Relaxed structures: Bi2Te2S on BiTeBr

In the stack, the two sheets are strained by up to about 3% to share a cell.

The stack (Bi21Br7S7Te21), relaxed in r2SCAN+rVV10:
56
Lattice="11.2748 0 0 5.6374 9.7642 0 0 0 28.1708" pbc="T T F"
Te 2.415 0.466 6.992
Te 9.664 1.857 6.992
Te 5.638 3.255 6.992
Te 12.886 4.65 6.992
Te 8.859 6.044 6.992
Te 4.833 7.44 6.992
Te 12.078 8.834 6.992
Bi 10.468 4.185 8.747
Bi 13.693 6.974 8.747
Bi 9.664 8.37 8.749
Bi 0.001 0 8.751
Bi 7.25 1.395 8.754
Bi 3.22 2.787 8.751
Bi 6.441 5.581 8.752
Br 4.828 0.93 10.597
Br 12.092 2.324 10.587
Br 8.056 3.712 10.593
Br 4.03 5.125 10.587
Br 11.269 6.506 10.565
Br 7.245 7.9 10.598
Br 14.491 9.305 10.594
Te 6.756 1.101 14.12
Te 10.77 2.496 14.129
Te 3.529 3.882 14.129
Te 7.557 5.289 14.123
Te 11.589 6.682 14.148
Te 15.615 8.069 14.122
Te 8.365 9.473 14.12
Bi 0.31 0.169 15.899
Bi 4.336 1.564 15.896
Bi 8.363 2.958 15.897
Bi 12.391 4.353 15.904
Bi 5.143 5.752 15.898
Bi 9.166 7.145 15.901
Bi 13.197 8.541 15.902
S 9.17 0.637 17.646
S 1.921 2.029 17.647
S 9.976 4.82 17.648
S 14 6.214 17.649
S 6.753 7.609 17.647
S 10.78 9.004 17.649
S 5.946 3.426 17.65
Bi 6.752 1.101 19.39
Bi 10.779 2.495 19.391
Bi 3.533 3.89 19.39
Bi 7.558 5.284 19.391
Bi 11.584 6.679 19.39
Bi 15.611 8.074 19.392
Bi 8.364 9.469 19.392
Te 0.31 0.17 21.163
Te 4.337 1.565 21.163
Te 8.364 2.96 21.163
Te 12.39 4.355 21.163
Te 5.142 5.75 21.164
Te 9.169 7.145 21.164
Te 13.196 8.539 21.163
